Relaxed structures from a DFT study of these cases:
- BCl3 adsorbed on bare Si(100), with buckled dimers (p(2×2))
- the reaction BCl3 → BCl2* + Cl* on bare Si(100), with buckled dimers (p(2×2))

They can include metastable forms and reference structures, such as a clean host or a free molecule. Learned potentials proposed many of the starting structures, and made any amorphous part.

A slab (BCl3H16Si56), relaxed in r2SCAN+rVV10 with the first 32 atoms held:
76
Lattice="10.8715 0 0 0 10.8715 0 0 0 27.5" pbc="T T F"
H 0.814 0.798 6.007
H 6.227 0.815 6
H 1.92 1.904 6.007
H 7.338 1.927 6
H 3.515 3.532 6.007
H 8.969 3.509 6
H 4.622 4.638 6.007
H 10.08 4.62 6
H 6.25 6.233 6.007
H 0.791 6.251 6
H 7.356 7.339 6.007
H 1.903 7.362 6
H 3.533 8.945 6
H 8.951 8.968 6.007
H 4.644 10.056 6
H 10.057 10.074 6.007
Si 0 0 6.928
Si 5.436 0 6.928
Si 2.718 2.718 6.928
Si 8.154 2.718 6.928
Si 0 5.436 6.928
Si 5.436 5.436 6.928
Si 2.718 8.154 6.928
Si 8.154 8.154 6.928
Si 4.077 1.359 8.287
Si 9.513 1.359 8.287
Si 1.359 4.077 8.287
Si 6.795 4.077 8.287
Si 4.077 6.795 8.287
Si 9.513 6.795 8.287
Si 1.359 9.513 8.287
Si 6.795 9.513 8.287
Si 5.474 2.674 9.639
Si 10.824 2.766 9.639
Si 8.157 5.433 9.646
Si 0.045 8.116 9.639
Si 5.392 8.198 9.644
Si 2.736 10.854 9.637
Si 8.149 0.01 9.651
Si 2.709 5.441 9.651
Si 1.345 1.374 10.877
Si 4.102 4.05 10.919
Si 6.768 6.822 10.915
Si 9.54 9.488 10.917
Si 6.804 1.34 11.088
Si 9.486 4.104 11.093
Si 1.378 6.785 11.088
Si 4.059 9.531 11.102
Si 0.02 0.017 12.221
Si 2.701 2.699 12.223
Si 5.437 5.433 12.251
Si 8.157 8.155 12.25
Si 8.123 2.734 12.484
Si 10.856 5.466 12.485
Si 2.725 8.145 12.507
Si 5.444 10.864 12.508
Si 9.599 1.345 13.698
Si 1.371 3.991 13.701
Si 4.088 1.499 13.763
Si 6.651 4.079 13.784
Si 4.23 6.8 13.781
Si 9.509 6.939 13.782
Si 6.79 9.36 13.781
Si 1.219 9.501 13.762
Si 3.418 4.743 14.507
Si 7.467 6.122 14.545
Si 8.847 10.172 14.508
Si 2.091 0.625 14.553
Si 0.425 2.29 15.016
Si 4.986 3.161 15.221
Si 5.882 7.708 15.242
Si 10.429 8.602 15.22
Cl 10.787 4.921 16.639
Cl 8.657 2.736 16.65
B 10.497 3.074 16.775
Cl 0.374 2.352 18.259

A slab (BCl3H16Si56), relaxed in r2SCAN+rVV10 with the first 32 atoms held:
76
Lattice="10.8715 0 0 0 10.8715 0 0 0 27.5" pbc="T T F"
H 0.814 0.798 6.007
H 6.227 0.815 6
H 1.92 1.904 6.007
H 7.338 1.927 6
H 3.515 3.532 6.007
H 8.969 3.509 6
H 4.622 4.638 6.007
H 10.08 4.62 6
H 6.25 6.233 6.007
H 0.791 6.251 6
H 7.356 7.339 6.007
H 1.903 7.362 6
H 3.533 8.945 6
H 8.951 8.968 6.007
H 4.644 10.056 6
H 10.057 10.074 6.007
Si 0 0 6.928
Si 5.436 0 6.928
Si 2.718 2.718 6.928
Si 8.154 2.718 6.928
Si 0 5.436 6.928
Si 5.436 5.436 6.928
Si 2.718 8.154 6.928
Si 8.154 8.154 6.928
Si 4.077 1.359 8.287
Si 9.513 1.359 8.287
Si 1.359 4.077 8.287
Si 6.795 4.077 8.287
Si 4.077 6.795 8.287
Si 9.513 6.795 8.287
Si 1.359 9.513 8.287
Si 6.795 9.513 8.287
Si 8.148 0.007 9.648
Si 5.48 2.674 9.638
Si 10.833 2.76 9.643
Si 8.165 5.426 9.645
Si 2.699 5.455 9.641
Si 0.045 8.109 9.644
Si 5.394 8.192 9.643
Si 2.728 10.86 9.645
Si 1.342 1.379 10.911
Si 4.092 4.062 10.884
Si 6.776 6.812 10.91
Si 9.538 9.487 10.912
Si 6.814 1.34 11.094
Si 9.502 4.102 11.092
Si 1.374 6.78 11.108
Si 4.052 9.523 11.092
Si 0.001 0.001 12.242
Si 2.703 2.75 12.211
Si 5.404 5.452 12.211
Si 8.153 8.153 12.242
Si 8.169 2.714 12.489
Si 10.869 5.435 12.518
Si 2.72 8.156 12.517
Si 5.44 10.856 12.489
Si 4.02 1.455 13.701
Si 1.393 3.944 13.749
Si 6.7 4.135 13.701
Si 4.21 6.761 13.749
Si 9.662 1.366 13.77
Si 9.517 6.948 13.781
Si 6.788 9.364 13.77
Si 1.206 9.508 13.781
Si 1.963 0.714 14.511
Si 7.44 6.192 14.511
Si 8.846 10.18 14.501
Si 4.901 3.253 14.934
Si 3.187 4.967 14.892
Si 0.431 2.317 15.208
Si 5.836 7.724 15.209
Si 10.417 8.608 15.226
Cl 2.684 5.47 16.848
B 5.319 2.834 16.852
Cl 4.41 1.609 17.7
Cl 6.554 3.732 17.698

A slab (BCl3H16Si56), relaxed in r2SCAN+rVV10 with the first 32 atoms held:
76
Lattice="10.8715 0 0 0 10.8715 0 0 0 27.5" pbc="T T F"
H 0.814 0.798 6.007
H 6.227 0.815 6
H 1.92 1.904 6.007
H 7.338 1.927 6
H 3.515 3.532 6.007
H 8.969 3.509 6
H 4.622 4.638 6.007
H 10.08 4.62 6
H 6.25 6.233 6.007
H 0.791 6.251 6
H 7.356 7.339 6.007
H 1.903 7.362 6
H 3.533 8.945 6
H 8.951 8.968 6.007
H 4.644 10.056 6
H 10.057 10.074 6.007
Si 0 0 6.928
Si 5.436 0 6.928
Si 2.718 2.718 6.928
Si 8.154 2.718 6.928
Si 0 5.436 6.928
Si 5.436 5.436 6.928
Si 2.718 8.154 6.928
Si 8.154 8.154 6.928
Si 4.077 1.359 8.287
Si 9.513 1.359 8.287
Si 1.359 4.077 8.287
Si 6.795 4.077 8.287
Si 4.077 6.795 8.287
Si 9.513 6.795 8.287
Si 1.359 9.513 8.287
Si 6.795 9.513 8.287
Si 8.141 0.008 9.641
Si 5.479 2.683 9.64
Si 10.83 2.76 9.644
Si 8.172 5.418 9.643
Si 0.037 8.11 9.64
Si 5.39 8.196 9.64
Si 2.721 10.867 9.644
Si 2.719 5.445 9.652
Si 1.346 1.391 10.914
Si 4.111 4.055 10.929
Si 6.771 6.801 10.891
Si 9.531 9.496 10.909
Si 6.815 1.345 11.08
Si 9.5 4.094 11.102
Si 1.369 6.773 11.085
Si 4.049 9.532 11.087
Si 10.869 0.003 12.237
Si 2.708 2.736 12.245
Si 8.143 8.138 12.213
Si 5.456 5.454 12.255
Si 5.405 0.037 12.472
Si 8.16 2.702 12.496
Si 0.027 5.415 12.507
Si 2.692 8.165 12.485
Si 4.107 6.71 13.702
Si 9.526 6.926 13.727
Si 6.815 9.45 13.689
Si 9.674 1.378 13.774
Si 4.069 1.52 13.767
Si 1.424 3.956 13.772
Si 6.638 4.006 13.779
Si 1.205 9.517 13.762
Si 2.017 0.709 14.484
Si 7.559 5.979 14.504
Si 8.879 10.186 14.489
Si 3.258 4.89 14.935
Si 5.909 7.645 14.901
Si 0.468 2.295 15.195
Si 4.962 3.164 15.235
Si 10.414 8.585 15.195
Cl 2.674 5.62 16.806
B 5.444 8.113 16.794
Cl 4.319 9.432 17.05
Cl 6.122 7.274 18.159

A slab (BCl3H16Si56), relaxed in r2SCAN+rVV10 with the first 32 atoms held:
76
Lattice="10.8715 0 0 0 10.8715 0 0 0 27.5" pbc="T T F"
H 0.814 0.798 6.007
H 6.227 0.815 6
H 1.92 1.904 6.007
H 7.338 1.927 6
H 3.515 3.532 6.007
H 8.969 3.509 6
H 4.622 4.638 6.007
H 10.08 4.62 6
H 6.25 6.233 6.007
H 0.791 6.251 6
H 7.356 7.339 6.007
H 1.903 7.362 6
H 3.533 8.945 6
H 8.951 8.968 6.007
H 4.644 10.056 6
H 10.057 10.074 6.007
Si 0 0 6.928
Si 5.436 0 6.928
Si 2.718 2.718 6.928
Si 8.154 2.718 6.928
Si 0 5.436 6.928
Si 5.436 5.436 6.928
Si 2.718 8.154 6.928
Si 8.154 8.154 6.928
Si 4.077 1.359 8.287
Si 9.513 1.359 8.287
Si 1.359 4.077 8.287
Si 6.795 4.077 8.287
Si 4.077 6.795 8.287
Si 9.513 6.795 8.287
Si 1.359 9.513 8.287
Si 6.795 9.513 8.287
Si 5.479 2.681 9.64
Si 10.83 2.76 9.643
Si 2.711 5.449 9.642
Si 8.171 5.418 9.641
Si 0.036 8.111 9.64
Si 5.395 8.199 9.642
Si 2.724 10.868 9.644
Si 8.144 10.87 9.653
Si 1.328 1.372 10.914
Si 4.096 4.059 10.91
Si 6.791 6.818 10.894
Si 9.534 9.477 10.931
Si 6.813 1.346 11.086
Si 9.495 4.091 11.1
Si 1.376 6.779 11.08
Si 4.058 9.54 11.09
Si 10.854 0.01 12.245
Si 2.717 2.72 12.235
Si 5.455 5.445 12.217
Si 8.139 8.13 12.26
Si 5.424 0.024 12.491
Si 8.172 2.69 12.502
Si 0.017 5.433 12.491
Si 2.683 8.187 12.478
Si 6.667 4.059 13.729
Si 4.145 6.775 13.693
Si 6.88 9.478 13.705
Si 9.63 1.295 13.766
Si 4.067 1.513 13.766
Si 1.342 3.921 13.766
Si 9.588 6.948 13.784
Si 1.199 9.527 13.771
Si 1.996 0.714 14.491
Si 3.404 4.712 14.489
Si 7.622 6.018 14.514
Si 5.955 7.672 14.906
Si 8.7 10.332 14.935
Si 0.407 2.269 15.189
Si 5.003 3.174 15.196
Si 10.427 8.629 15.236
Cl 7.973 0.049 16.806
B 5.479 8.144 16.796
Cl 4.164 9.277 17.043
Cl 6.304 7.463 18.166

A slab (BCl3H16Si56), relaxed in r2SCAN+rVV10 with the first 32 atoms held:
76
Lattice="10.8715 0 0 0 10.8715 0 0 0 27.5" pbc="T T F"
H 0.814 0.798 6.007
H 6.227 0.815 6
H 1.92 1.904 6.007
H 7.338 1.927 6
H 3.515 3.532 6.007
H 8.969 3.509 6
H 4.622 4.638 6.007
H 10.08 4.62 6
H 6.25 6.233 6.007
H 0.791 6.251 6
H 7.356 7.339 6.007
H 1.903 7.362 6
H 3.533 8.945 6
H 8.951 8.968 6.007
H 4.644 10.056 6
H 10.057 10.074 6.007
Si 0 0 6.928
Si 5.436 0 6.928
Si 2.718 2.718 6.928
Si 8.154 2.718 6.928
Si 0 5.436 6.928
Si 5.436 5.436 6.928
Si 2.718 8.154 6.928
Si 8.154 8.154 6.928
Si 4.077 1.359 8.287
Si 9.513 1.359 8.287
Si 1.359 4.077 8.287
Si 6.795 4.077 8.287
Si 4.077 6.795 8.287
Si 9.513 6.795 8.287
Si 1.359 9.513 8.287
Si 6.795 9.513 8.287
Si 8.141 0.008 9.641
Si 5.479 2.683 9.64
Si 10.83 2.76 9.644
Si 8.172 5.419 9.643
Si 0.037 8.11 9.64
Si 5.39 8.196 9.641
Si 2.722 10.866 9.644
Si 2.719 5.446 9.652
Si 1.348 1.39 10.914
Si 4.112 4.056 10.929
Si 6.772 6.802 10.892
Si 9.532 9.496 10.909
Si 6.813 1.344 11.079
Si 9.5 4.094 11.102
Si 1.371 6.774 11.086
Si 4.049 9.532 11.088
Si 10.87 0.003 12.235
Si 2.71 2.736 12.245
Si 8.144 8.138 12.215
Si 5.456 5.455 12.255
Si 5.404 0.037 12.474
Si 8.158 2.701 12.494
Si 0.028 5.416 12.505
Si 2.692 8.165 12.487
Si 4.107 6.71 13.705
Si 9.529 6.926 13.727
Si 6.812 9.448 13.692
Si 9.672 1.375 13.769
Si 4.068 1.52 13.77
Si 1.422 3.955 13.769
Si 6.637 4.005 13.777
Si 1.205 9.519 13.763
Si 2.014 0.713 14.486
Si 7.564 5.975 14.501
Si 8.876 10.184 14.487
Si 3.254 4.89 14.936
Si 5.914 7.639 14.903
Si 0.462 2.297 15.192
Si 4.961 3.167 15.235
Si 10.413 8.586 15.196
Cl 2.659 5.622 16.803
B 5.474 8.091 16.807
Cl 4.427 9.464 17.101
Cl 6.104 7.175 18.144

A slab (BCl3H16Si56), relaxed in r2SCAN+rVV10 with the first 32 atoms held:
76
Lattice="10.8715 0 0 0 10.8715 0 0 0 27.5" pbc="T T F"
H 0.814 0.798 6.007
H 6.227 0.815 6
H 1.92 1.904 6.007
H 7.338 1.927 6
H 3.515 3.532 6.007
H 8.969 3.509 6
H 4.622 4.638 6.007
H 10.08 4.62 6
H 6.25 6.233 6.007
H 0.791 6.251 6
H 7.356 7.339 6.007
H 1.903 7.362 6
H 3.533 8.945 6
H 8.951 8.968 6.007
H 4.644 10.056 6
H 10.057 10.074 6.007
Si 0 0 6.928
Si 5.436 0 6.928
Si 2.718 2.718 6.928
Si 8.154 2.718 6.928
Si 0 5.436 6.928
Si 5.436 5.436 6.928
Si 2.718 8.154 6.928
Si 8.154 8.154 6.928
Si 4.077 1.359 8.287
Si 9.513 1.359 8.287
Si 1.359 4.077 8.287
Si 6.795 4.077 8.287
Si 4.077 6.795 8.287
Si 9.513 6.795 8.287
Si 1.359 9.513 8.287
Si 6.795 9.513 8.287
Si 8.136 0.018 9.643
Si 5.478 2.676 9.643
Si 10.829 2.753 9.64
Si 2.715 5.441 9.644
Si 8.167 5.428 9.641
Si 0.046 8.112 9.641
Si 5.399 8.198 9.64
Si 2.717 10.862 9.653
Si 1.325 1.381 10.93
Si 4.09 4.046 10.914
Si 6.776 6.813 10.909
Si 9.536 9.507 10.892
Si 6.808 1.342 11.102
Si 9.494 4.091 11.08
Si 1.387 6.775 11.088
Si 4.067 9.534 11.086
Si 2.729 2.701 12.245
Si 5.438 5.435 12.236
Si 8.165 8.17 12.214
Si 10.851 10.854 12.257
Si 5.409 0.02 12.506
Si 8.148 2.735 12.495
Si 0.032 5.399 12.473
Si 2.744 8.142 12.487
Si 9.493 6.858 13.691
Si 6.78 9.382 13.728
Si 1.329 9.597 13.703
Si 9.668 1.43 13.78
Si 4.014 1.481 13.77
Si 1.37 3.916 13.768
Si 6.634 4.059 13.77
Si 4.232 6.79 13.764
Si 3.423 4.723 14.488
Si 7.429 6.121 14.489
Si 8.746 10.33 14.505
Si 2.18 0.545 14.934
Si 10.397 8.664 14.903
Si 0.476 2.271 15.233
Si 4.974 3.137 15.195
Si 5.894 7.721 15.197
B 10.869 8.199 16.796
Cl 2.769 10.688 16.805
Cl 1.108 6.869 17.053
Cl 10.199 9.046 18.159

A slab (BCl3H16Si56), relaxed in r2SCAN+rVV10 with the first 32 atoms held:
76
Lattice="10.8715 0 0 0 10.8715 0 0 0 27.5" pbc="T T F"
H 0.814 0.798 6.007
H 6.227 0.815 6
H 1.92 1.904 6.007
H 7.338 1.927 6
H 3.515 3.532 6.007
H 8.969 3.509 6
H 4.622 4.638 6.007
H 10.08 4.62 6
H 6.25 6.233 6.007
H 0.791 6.251 6
H 7.356 7.339 6.007
H 1.903 7.362 6
H 3.533 8.945 6
H 8.951 8.968 6.007
H 4.644 10.056 6
H 10.057 10.074 6.007
Si 0 0 6.928
Si 5.436 0 6.928
Si 2.718 2.718 6.928
Si 8.154 2.718 6.928
Si 0 5.436 6.928
Si 5.436 5.436 6.928
Si 2.718 8.154 6.928
Si 8.154 8.154 6.928
Si 4.077 1.359 8.287
Si 9.513 1.359 8.287
Si 1.359 4.077 8.287
Si 6.795 4.077 8.287
Si 4.077 6.795 8.287
Si 9.513 6.795 8.287
Si 1.359 9.513 8.287
Si 6.795 9.513 8.287
Si 5.48 2.681 9.64
Si 10.83 2.76 9.644
Si 2.71 5.449 9.64
Si 8.172 5.418 9.643
Si 0.035 8.11 9.64
Si 5.394 8.2 9.64
Si 2.723 10.868 9.644
Si 8.145 0 9.653
Si 1.328 1.373 10.915
Si 4.094 4.059 10.908
Si 6.789 6.819 10.891
Si 9.535 9.479 10.929
Si 6.817 1.349 11.085
Si 9.496 4.09 11.103
Si 1.373 6.775 11.08
Si 4.057 9.541 11.087
Si 10.855 0.01 12.246
Si 2.717 2.721 12.237
Si 5.452 5.448 12.213
Si 8.136 8.133 12.255
Si 5.426 0.026 12.485
Si 8.175 2.691 12.507
Si 0.016 5.43 12.497
Si 2.681 8.184 12.471
Si 6.663 4.064 13.726
Si 4.139 6.776 13.689
Si 6.88 9.483 13.702
Si 9.635 1.294 13.772
Si 4.075 1.514 13.762
Si 1.342 3.917 13.773
Si 9.583 6.952 13.78
Si 1.198 9.52 13.768
Si 2.012 0.698 14.483
Si 3.404 4.711 14.489
Si 7.61 6.031 14.503
Si 5.944 7.681 14.9
Si 8.7 10.332 14.935
Si 0.427 2.248 15.191
Si 5.005 3.176 15.196
Si 10.425 8.628 15.236
Cl 7.968 0.049 16.804
B 5.485 8.143 16.797
Cl 4.15 9.244 17.068
Cl 6.35 7.479 18.151

A slab (BCl3H16Si56), relaxed in r2SCAN+rVV10 with the first 32 atoms held:
76
Lattice="10.8715 0 0 0 10.8715 0 0 0 27.5" pbc="T T F"
H 0.814 0.798 6.007
H 6.227 0.815 6
H 1.92 1.904 6.007
H 7.338 1.927 6
H 3.515 3.532 6.007
H 8.969 3.509 6
H 4.622 4.638 6.007
H 10.08 4.62 6
H 6.25 6.233 6.007
H 0.791 6.251 6
H 7.356 7.339 6.007
H 1.903 7.362 6
H 3.533 8.945 6
H 8.951 8.968 6.007
H 4.644 10.056 6
H 10.057 10.074 6.007
Si 0 0 6.928
Si 5.436 0 6.928
Si 2.718 2.718 6.928
Si 8.154 2.718 6.928
Si 0 5.436 6.928
Si 5.436 5.436 6.928
Si 2.718 8.154 6.928
Si 8.154 8.154 6.928
Si 4.077 1.359 8.287
Si 9.513 1.359 8.287
Si 1.359 4.077 8.287
Si 6.795 4.077 8.287
Si 4.077 6.795 8.287
Si 9.513 6.795 8.287
Si 1.359 9.513 8.287
Si 6.795 9.513 8.287
Si 8.143 0.01 9.645
Si 5.475 2.676 9.643
Si 10.828 2.762 9.639
Si 2.708 5.447 9.644
Si 8.16 5.43 9.648
Si 0.042 8.116 9.643
Si 5.392 8.199 9.644
Si 2.738 10.852 9.641
Si 1.345 1.374 10.884
Si 4.094 4.058 10.91
Si 6.77 6.82 10.912
Si 9.532 9.496 10.911
Si 6.806 1.335 11.093
Si 9.493 4.096 11.094
Si 1.384 6.784 11.091
Si 4.063 9.528 11.108
Si 2.733 2.687 12.211
Si 5.435 5.434 12.242
Si 8.156 8.154 12.242
Si 0.032 10.856 12.21
Si 5.439 0.002 12.518
Si 8.138 2.723 12.49
Si 10.868 5.451 12.488
Si 2.718 8.151 12.516
Si 9.608 1.3 13.701
Si 4.043 1.492 13.749
Si 1.415 3.982 13.701
Si 1.227 9.546 13.747
Si 6.645 4.071 13.772
Si 4.231 6.799 13.781
Si 9.52 6.942 13.771
Si 6.792 9.359 13.781
Si 3.473 4.723 14.51
Si 7.462 6.128 14.503
Si 8.869 10.115 14.513
Si 2.249 0.468 14.891
Si 0.536 2.183 14.934
Si 5.003 3.12 15.21
Si 5.891 7.7 15.226
Si 10.473 8.582 15.207
Cl 2.754 10.834 16.846
B 0.106 2.59 16.851
Cl 9.846 1.583 17.72
Cl 0.89 3.914 17.674

A slab (BCl3H16Si56), relaxed in r2SCAN+rVV10 with the first 32 atoms held:
76
Lattice="10.8715 0 0 0 10.8715 0 0 0 27.5" pbc="T T F"
H 0.814 0.798 6.007
H 6.227 0.815 6
H 1.92 1.904 6.007
H 7.338 1.927 6
H 3.515 3.532 6.007
H 8.969 3.509 6
H 4.622 4.638 6.007
H 10.08 4.62 6
H 6.25 6.233 6.007
H 0.791 6.251 6
H 7.356 7.339 6.007
H 1.903 7.362 6
H 3.533 8.945 6
H 8.951 8.968 6.007
H 4.644 10.056 6
H 10.057 10.074 6.007
Si 0 0 6.928
Si 5.436 0 6.928
Si 2.718 2.718 6.928
Si 8.154 2.718 6.928
Si 0 5.436 6.928
Si 5.436 5.436 6.928
Si 2.718 8.154 6.928
Si 8.154 8.154 6.928
Si 4.077 1.359 8.287
Si 9.513 1.359 8.287
Si 1.359 4.077 8.287
Si 6.795 4.077 8.287
Si 4.077 6.795 8.287
Si 9.513 6.795 8.287
Si 1.359 9.513 8.287
Si 6.795 9.513 8.287
Si 5.48 2.681 9.64
Si 10.83 2.759 9.644
Si 2.711 5.449 9.641
Si 8.172 5.418 9.643
Si 0.035 8.111 9.64
Si 5.394 8.2 9.64
Si 2.723 10.868 9.644
Si 8.145 -0.001 9.652
Si 1.328 1.373 10.915
Si 4.095 4.059 10.909
Si 6.789 6.819 10.891
Si 9.535 9.479 10.929
Si 6.817 1.348 11.085
Si 9.496 4.09 11.102
Si 1.374 6.776 11.079
Si 4.058 9.541 11.088
Si 10.854 0.01 12.247
Si 2.717 2.721 12.237
Si 5.452 5.448 12.214
Si 8.136 8.134 12.254
Si 5.426 0.026 12.487
Si 8.174 2.69 12.506
Si 0.017 5.431 12.495
Si 2.681 8.185 12.473
Si 6.661 4.061 13.724
Si 4.14 6.777 13.691
Si 6.881 9.482 13.704
Si 9.635 1.295 13.773
Si 4.073 1.513 13.763
Si 1.342 3.919 13.771
Si 9.582 6.952 13.776
Si 1.197 9.519 13.77
Si 2.008 0.701 14.484
Si 3.404 4.713 14.49
Si 7.611 6.025 14.5
Si 5.949 7.676 14.902
Si 8.702 10.332 14.936
Si 0.425 2.253 15.191
Si 5.004 3.176 15.196
Si 10.424 8.625 15.238
Cl 7.967 0.048 16.805
B 5.507 8.116 16.808
Cl 4.156 9.185 17.118
Cl 6.418 7.461 18.138

A slab (BCl3H16Si56), relaxed in r2SCAN+rVV10 with the first 32 atoms held:
76
Lattice="10.8715 0 0 0 10.8715 0 0 0 27.5" pbc="T T F"
H 0.814 0.798 6.007
H 6.227 0.815 6
H 1.92 1.904 6.007
H 7.338 1.927 6
H 3.515 3.532 6.007
H 8.969 3.509 6
H 4.622 4.638 6.007
H 10.08 4.62 6
H 6.25 6.233 6.007
H 0.791 6.251 6
H 7.356 7.339 6.007
H 1.903 7.362 6
H 3.533 8.945 6
H 8.951 8.968 6.007
H 4.644 10.056 6
H 10.057 10.074 6.007
Si 0 0 6.928
Si 5.436 0 6.928
Si 2.718 2.718 6.928
Si 8.154 2.718 6.928
Si 0 5.436 6.928
Si 5.436 5.436 6.928
Si 2.718 8.154 6.928
Si 8.154 8.154 6.928
Si 4.077 1.359 8.287
Si 9.513 1.359 8.287
Si 1.359 4.077 8.287
Si 6.795 4.077 8.287
Si 4.077 6.795 8.287
Si 9.513 6.795 8.287
Si 1.359 9.513 8.287
Si 6.795 9.513 8.287
Si 8.143 0.012 9.646
Si 5.478 2.679 9.644
Si 10.826 2.763 9.643
Si 2.708 5.445 9.646
Si 8.173 5.416 9.64
Si 0.039 8.112 9.643
Si 5.392 8.198 9.638
Si 2.724 10.866 9.646
Si 1.333 1.384 10.909
Si 4.098 4.06 10.913
Si 6.78 6.81 10.881
Si 9.531 9.494 10.91
Si 6.82 1.35 11.095
Si 9.498 4.092 11.108
Si 1.369 6.77 11.092
Si 4.057 9.532 11.092
Si 0 0 12.241
Si 2.72 2.716 12.24
Si 5.468 5.424 12.213
Si 8.175 8.115 12.208
Si 5.431 0.013 12.49
Si 8.153 2.718 12.521
Si 0.004 5.435 12.517
Si 2.701 8.161 12.487
Si 4.169 6.744 13.698
Si 6.85 9.406 13.694
Si 9.665 1.361 13.78
Si 4.083 1.507 13.772
Si 1.35 3.917 13.779
Si 6.67 4.122 13.753
Si 9.483 6.926 13.752
Si 1.214 9.511 13.768
Si 2.027 0.694 14.507
Si 3.428 4.68 14.495
Si 8.909 10.152 14.505
Si 7.696 5.911 14.911
Si 5.969 7.601 14.945
Si 0.45 2.263 15.233
Si 5.033 3.157 15.2
Si 10.446 8.558 15.204
B 5.435 8.41 16.699
Cl 8.218 5.381 16.85
Cl 3.745 8.752 17.023
Cl 6.644 8.886 17.86
